Relaxed surfaces of Li4Mn9O20 (P-1)

Miller indices refer to the conventional cell with roughly a = 12.4 Å, b = 5.7 Å, c = 5.9 Å, alpha = 60.9°, beta = 109.6°, gamma = 96.6°. A slab's termination, or an adsorbate's site, needn't be the most stable one. Unless it was free, the lattice is the bulk crystal's, which may come from another functional.

A (001) slab (12 Li, 27 Mn and 60 O atoms, net moment 81 μB), relaxed in r2SCAN+U:
99
Lattice="5.7115 0 0 1.4284 12.3411 0 0 0 28.6016" pbc="T T F"
Li 5.713 3.41 7.331
Li 2.857 1.621 8.135
O 4.285 12.145 8.336
O 5.713 0.019 8.4
O 1.305 2.574 8.431
O 4.41 2.574 8.43
O 1.414 7.33 8.536
O 4.301 7.326 8.53
O 2.851 9.789 8.457
O 5.719 9.791 8.46
O 2.857 4.869 8.555
O 5.714 4.893 8.569
Mn 2.888 11.524 9.349
Mn 5.683 11.524 9.35
Mn 1.429 9.036 9.447
Mn 4.286 9.027 9.432
Mn 5.713 1.587 9.456
Mn 1.458 4.034 9.543
Mn 4.257 4.035 9.542
Mn 5.714 6.55 9.533
Mn 2.857 6.553 9.483
O 1.43 10.684 10.348
O 4.285 10.685 10.342
O 1.322 0.688 10.425
O 4.393 0.689 10.426
O 2.862 8.202 10.407
O 5.708 8.208 10.424
O 5.713 3.227 10.525
O 1.458 5.736 10.497
O 4.257 5.735 10.496
O 2.857 3.407 10.581
Li 2.857 1.542 11.219
Li 1.43 12.206 11.758
Li 2.859 4.949 11.988
Li 5.714 3.257 12.574
O 5.714 1.392 13.165
O 2.858 1.602 13.232
O 1.546 4.143 13.312
O 4.171 4.142 13.311
O 2.832 11.413 13.278
O 5.742 11.411 13.276
O 2.858 6.481 13.421
O 5.715 6.463 13.396
O 1.445 8.942 13.371
O 4.273 8.933 13.356
Mn 1.4 0.793 14.229
Mn 4.317 0.792 14.227
Mn 4.285 10.625 14.249
Mn 2.859 3.207 14.301
Mn 5.713 8.14 14.305
Mn 1.433 10.615 14.296
Mn 1.4 5.622 14.374
Mn 4.318 5.621 14.373
Mn 2.861 8.13 14.352
O 2.873 9.822 15.245
O 5.7 9.813 15.23
O 1.43 12.292 15.205
O 4.287 12.274 15.181
O 1.546 2.272 15.291
O 4.171 2.271 15.29
O 1.404 7.344 15.325
O 4.313 7.342 15.323
O 2.859 4.812 15.37
O 5.714 5.022 15.436
Li 5.714 3.157 16.028
Li 2.859 1.465 16.613
Li 5.715 6.549 16.844
Li 2.86 4.872 17.382
O 2.86 3.007 18.021
O 1.46 0.679 18.105
O 4.259 0.678 18.104
O 5.715 3.187 18.077
O 1.324 5.725 18.176
O 4.396 5.726 18.177
O 1.437 10.547 18.178
O 4.283 10.553 18.195
O 2.861 8.07 18.259
O 5.715 8.071 18.253
Mn 1.46 2.379 19.059
Mn 4.259 2.379 19.059
Mn 5.716 4.827 19.145
Mn 1.432 12.205 19.069
Mn 4.289 12.202 19.118
Mn 2.859 9.728 19.169
Mn 5.717 9.719 19.155
Mn 1.463 7.231 19.252
Mn 4.258 7.231 19.253
O 2.86 1.545 20.047
O 5.715 1.521 20.032
O 1.426 8.964 20.142
O 4.294 8.966 20.144
O 2.845 11.429 20.071
O 5.732 11.425 20.065
O 1.307 3.84 20.171
O 4.412 3.84 20.171
O 5.716 6.395 20.201
O 2.86 6.61 20.266
Li 2.86 4.793 20.467
Li 5.715 3.004 21.27
